Relaxed crystal structures

BP3O6N2 (P1), relaxed in r2SCAN:
{"group": "P1", "cell": {"a": 4.494, "b": 4.489, "c": 6.849, "alpha": 88.43, "beta": 88.58, "gamma": 90.04}, "sites": [["B", "1a", 0, 0, 0], ["P", "1a", 0.0187, 0.5007, 0.2377], ["P", "1a", 0.508, 0.5149, 0.5], ["P", "1a", 0.5194, -0.0169, 0.7624], ["O", "1a", 0.1251, 0.2385, 0.1155], ["O", "1a", 0.8689, 0.7499, 0.1168], ["N", "1a", 0.2617, 0.6383, 0.3652], ["O", "1a", 0.7578, 0.3541, 0.3707], ["N", "1a", 0.6647, 0.7393, 0.6337], ["O", "1a", 0.3796, 0.2428, 0.6304], ["O", "1a", 0.2472, 0.8742, 0.884], ["O", "1a", 0.7589, 0.1307, 0.8841]]}

BP7O10N6 (P1), relaxed in r2SCAN:
{"group": "P1", "cell": {"a": 6.469, "b": 6.461, "c": 8.457, "alpha": 64.52, "beta": 67.44, "gamma": 89.96}, "sites": [["B", "1a", 0.0004, -0.012, -0.0009], ["P", "1a", 0.7438, 0.2558, 0.4993], ["P", "1a", 0.4845, 0.5049, 0.0002], ["P", "1a", 0.2384, 0.7533, 0.4989], ["P", "1a", 0.6461, 0.1192, 0.2432], ["P", "1a", 0.375, 0.364, 0.7581], ["P", "1a", 0.137, 0.6433, 0.2427], ["P", "1a", 0.8991, 0.8743, 0.7535], ["O", "1a", 0.8802, 0.1104, 0.1106], ["O", "1a", 0.8781, -0.0108, 0.8817], ["O", "1a", 0.9952, 0.746, 0.1244], ["O", "1a", 0.2361, 0.1107, 0.8786], ["O", "1a", 0.7579, 0.9937, 0.6336], ["O", "1a", 0.5083, 0.2386, 0.1196], ["O", "1a", 0.2421, 0.4884, 0.625], ["O", "1a", 0.0069, 0.3726, 0.3788], ["O", "1a", 0.7559, 0.615, 0.8776], ["O", "1a", 0.5087, 0.8582, 0.3705], ["N", "1a", 0.6276, 0.375, 0.626], ["N", "1a", 0.3895, 0.6316, 0.1257], ["N", "1a", 0.1491, 0.8799, 0.6275], ["N", "1a", 0.6411, 0.2438, 0.3637], ["N", "1a", 0.3585, 0.4978, 0.8788], ["N", "1a", 0.1139, 0.7683, 0.3708]]}

PON (Pca21), relaxed in r2SCAN:
{"group": "Pca2_1", "cell": {"a": 5.049, "b": 6.426, "c": 4.541}, "sites": [["P", "4a", 0.42, 0.132, 0.2815], ["N", "4a", 0.3761, 0.0569, 0.6351], ["O", "4a", 0.5004, 0.3418, 0.2134]]}

PON (Ima2), relaxed in r2SCAN:
{"group": "Ima2", "cell": {"a": 4.846, "b": 6.714, "c": 4.88}, "sites": [["P", "4b", 0.25, 0.1388, 0.082], ["N", "4b", 0.25, 0.1706, 0.3984], ["O", "4a", 0, 0, -0.0076]]}

GePO3N (P1), relaxed in r2SCAN:
{"group": "P1", "cell": {"a": 4.706, "b": 4.924, "c": 5.109, "alpha": 58.2, "beta": 62.46, "gamma": 90.17}, "sites": [["P", "1a", 0, 0, 0], ["Ge", "1a", 0.7688, 0.2328, 0.4681], ["N", "1a", 0.0452, 0.1095, 0.2164], ["O", "1a", 0.7358, 0.6436, 0.23], ["O", "1a", 0.3386, 0.971, 0.7589], ["O", "1a", 0.8853, 0.2474, 0.7463]]}
